Relaxed structures from a DFT study of the reaction Ga(CH3)3(g) + H* → Ga(CH3)2* + CH4(g) (exchange with a surface group; the molecule's C atom bonds to the surface group's H atom, and the rest of the molecule stays on the surface) at a surface Ga atom on H-covered GaN(0001)

They can include metastable forms and reference structures, such as a clean host or a free molecule. Learned potentials proposed many of the starting structures, and made any amorphous part.

A slab (B3C3F9Ga49H27N48), relaxed in r2SCAN+rVV10 with the first 45 atoms held:
139
Lattice="11.0051 0 0 -5.5026 9.5307 0 0 0 27.5" pbc="T T F"
F 3.091 1.156 6
F 8.459 2.099 6
F -0.544 3.099 6
F -2.412 4.332 6
F 2.956 5.276 6
F 4.958 6.276 6
F 3.091 7.509 6
F -2.546 8.453 6
F -0.544 9.453 6
B 3.668 0 6.457
B -1.834 3.177 6.457
B 3.668 6.354 6.457
H 9.171 0 6.987
H 0.917 1.588 6.987
H 6.42 1.588 6.987
H 3.668 3.177 6.987
H 0.917 4.765 6.987
H 6.42 4.765 6.987
H -1.834 6.354 6.987
H -4.585 7.942 6.987
H 0.917 7.942 6.987
N 3.668 0 7.997
N 9.171 0 7.997
N 0.917 1.588 7.997
N 6.42 1.588 7.997
N -1.834 3.177 7.997
N 3.668 3.177 7.997
N 0.917 4.765 7.997
N 6.42 4.765 7.997
N -1.834 6.354 7.997
N 3.668 6.354 7.997
N -4.585 7.942 7.997
N 0.917 7.942 7.997
Ga 1.834 0 8.635
Ga 7.337 0 8.635
Ga -0.917 1.588 8.635
Ga 4.586 1.588 8.635
Ga 1.834 3.177 8.635
Ga 7.337 3.177 8.635
Ga -0.917 4.765 8.635
Ga 4.585 4.765 8.635
Ga -3.668 6.354 8.635
Ga 1.834 6.354 8.635
Ga -0.917 7.942 8.635
Ga 4.585 7.942 8.635
N -0.913 1.585 10.58
N 4.587 1.592 10.576
N 1.836 3.175 10.568
N 7.332 3.177 10.581
N -0.916 4.772 10.58
N 4.587 4.761 10.583
N -3.667 6.356 10.567
N 1.829 6.356 10.582
N -0.916 7.938 10.574
N 4.59 7.945 10.58
N -3.673 9.529 10.574
N 1.832 9.53 10.565
Ga 0.921 1.582 11.228
Ga 6.416 1.586 11.227
Ga -1.833 3.178 11.219
Ga 3.67 3.171 11.23
Ga 0.917 4.764 11.22
Ga 6.422 4.77 11.222
Ga -1.834 6.361 11.234
Ga 3.668 6.356 11.222
Ga -4.58 7.945 11.232
Ga 0.909 7.944 11.231
Ga -1.835 9.528 11.222
Ga 3.665 9.529 11.219
N 0.926 1.583 13.164
N 6.418 1.58 13.163
N -1.833 3.18 13.185
N 3.666 3.167 13.174
N 0.919 4.76 13.158
N 6.423 4.776 13.161
N -1.838 6.365 13.17
N 3.668 6.356 13.193
N -4.572 7.944 13.167
N 0.905 7.949 13.166
N -1.834 9.527 13.164
N 3.661 9.528 13.153
Ga 4.588 1.567 13.827
Ga 10.103 1.56 13.787
Ga 1.825 3.172 13.825
Ga 7.307 3.175 13.789
Ga 4.6 4.743 13.784
Ga -0.906 4.799 13.797
Ga 1.798 6.361 13.794
Ga 4.61 7.973 13.797
Ga 1.832 9.525 13.841
Ga -3.664 6.36 13.855
Ga -0.924 7.951 13.858
Ga -3.656 9.528 13.851
N 10.089 1.564 15.744
N 7.318 3.189 15.749
N 1.832 0 15.771
N 4.601 1.583 15.764
N 1.826 3.173 15.757
N -0.896 4.783 15.761
N 4.595 4.752 15.775
N 1.807 6.352 15.757
N 7.336 6.353 15.771
N -0.92 7.94 15.782
N 4.598 7.966 15.758
N 1.835 9.525 15.753
Ga -1.83 3.178 16.019
Ga 3.66 6.371 16.022
Ga 3.657 3.147 16.318
Ga 0.917 1.573 16.477
Ga 6.437 1.57 16.471
Ga 0.928 4.752 16.501
Ga 6.448 4.79 16.511
Ga -1.844 6.37 16.51
Ga -4.563 7.943 16.506
Ga 0.903 7.965 16.505
Ga -1.839 9.518 16.491
Ga 3.637 9.53 16.506
H 0.847 1.635 18.028
H 6.495 1.612 18.022
H 3.63 3.153 18.04
H 9.183 0.01 18.056
H 6.379 4.726 18.063
H 0.962 4.766 18.056
H -1.833 6.295 18.063
H 0.953 7.933 18.059
H 6.396 7.936 18.061
C 3.673 0.196 18.476
H 2.74 0.719 18.723
H 4.591 0.745 18.726
H -1.821 8.8 19.049
Ga 3.599 2.609 19.668
H 6.158 2.723 19.795
H 1.141 3.266 19.84
C 1.825 2.687 20.457
C 5.338 2.796 20.503
H 1.416 1.684 20.581
H 5.372 3.774 20.989
H 5.448 2.028 21.271
H 1.916 3.154 21.441

A slab (B3C2F9Ga49H23N48), relaxed in r2SCAN+rVV10 with the first 45 atoms held:
134
Lattice="11.0051 0 0 -5.5026 9.5307 0 0 0 27.5" pbc="T T F"
F 3.091 1.156 6
F 8.459 2.099 6
F -0.544 3.099 6
F -2.412 4.332 6
F 2.956 5.276 6
F 4.958 6.276 6
F 3.091 7.509 6
F -2.546 8.453 6
F -0.544 9.453 6
B 3.668 0 6.457
B -1.834 3.177 6.457
B 3.668 6.354 6.457
H 9.171 0 6.987
H 0.917 1.588 6.987
H 6.42 1.588 6.987
H 3.668 3.177 6.987
H 0.917 4.765 6.987
H 6.42 4.765 6.987
H -1.834 6.354 6.987
H -4.585 7.942 6.987
H 0.917 7.942 6.987
N 3.668 0 7.997
N 9.171 0 7.997
N 0.917 1.588 7.997
N 6.42 1.588 7.997
N -1.834 3.177 7.997
N 3.668 3.177 7.997
N 0.917 4.765 7.997
N 6.42 4.765 7.997
N -1.834 6.354 7.997
N 3.668 6.354 7.997
N -4.585 7.942 7.997
N 0.917 7.942 7.997
Ga 1.834 0 8.635
Ga 7.337 0 8.635
Ga -0.917 1.588 8.635
Ga 4.586 1.588 8.635
Ga 1.834 3.177 8.635
Ga 7.337 3.177 8.635
Ga -0.917 4.765 8.635
Ga 4.585 4.765 8.635
Ga -3.668 6.354 8.635
Ga 1.834 6.354 8.635
Ga -0.917 7.942 8.635
Ga 4.585 7.942 8.635
N 1.829 -0.001 10.578
N 7.337 -0.001 10.566
N -0.915 1.585 10.581
N 4.587 1.594 10.579
N 1.835 3.176 10.566
N 7.333 3.177 10.579
N -0.915 4.769 10.582
N 4.589 4.759 10.576
N 1.83 6.354 10.581
N 7.335 6.354 10.566
N -0.916 7.939 10.581
N 4.59 7.947 10.577
Ga 3.666 0.005 11.225
Ga 0.92 1.589 11.227
Ga 6.419 1.589 11.224
Ga 3.668 3.178 11.236
Ga 9.169 3.176 11.223
Ga 0.919 4.761 11.225
Ga 6.417 4.766 11.229
Ga -1.839 6.354 11.223
Ga 3.676 6.351 11.218
Ga -4.585 7.942 11.229
Ga 0.916 7.944 11.224
Ga 3.668 9.529 11.225
N 3.663 0.004 13.187
N 0.922 1.59 13.162
N 6.426 1.585 13.157
N -1.833 3.178 13.191
N 3.662 3.177 13.167
N 0.923 4.759 13.166
N 6.421 4.769 13.162
N -1.845 6.355 13.164
N 3.68 6.351 13.173
N 6.421 7.936 13.167
N 0.916 7.95 13.169
N 3.662 9.528 13.163
Ga 1.806 -0.001 13.811
Ga 7.338 0.01 13.839
Ga -0.899 1.563 13.8
Ga 4.601 1.62 13.831
Ga 7.304 3.179 13.803
Ga 4.597 4.735 13.848
Ga -0.906 4.789 13.788
Ga 1.836 6.353 13.762
Ga -0.92 7.928 13.79
Ga 4.596 7.957 13.813
Ga 1.845 3.165 13.874
Ga 7.326 6.35 13.855
N 1.841 6.356 15.73
N 1.807 0.005 15.775
N 4.625 1.594 15.763
N 10.085 1.562 15.757
N 1.797 3.167 15.783
N 7.312 3.173 15.763
N -0.921 4.793 15.772
N 4.614 4.754 15.776
N -3.668 6.359 15.767
N -0.926 7.921 15.771
N 4.594 7.972 15.767
N 1.838 9.521 15.771
Ga 9.162 3.168 16.03
Ga 3.663 0.036 16.063
Ga 3.709 6.338 16.118
Ga 0.919 7.947 16.339
Ga 0.937 4.748 16.352
Ga 9.157 0.003 16.509
Ga 0.918 1.612 16.532
Ga 6.414 1.576 16.523
Ga 6.414 4.781 16.522
Ga -1.883 6.356 16.516
Ga -4.577 7.926 16.514
Ga 3.646 3.143 16.91
H 0.848 5.054 18.008
H 0.873 7.718 18.003
H 9.15 0.009 18.063
H 6.502 1.539 18.072
H 0.796 1.563 18.077
H 6.504 4.776 18.071
H -1.797 6.361 18.066
H 6.409 7.945 18.066
H 3.778 7.269 18.333
H 3.746 5.431 18.386
C 3.382 6.372 18.825
Ga 1.429 6.372 19.007
H 3.838 6.397 19.82
H -0.753 6.431 20.31
C 0.299 6.376 20.584
H 0.472 5.457 21.148
H 0.552 7.229 21.215
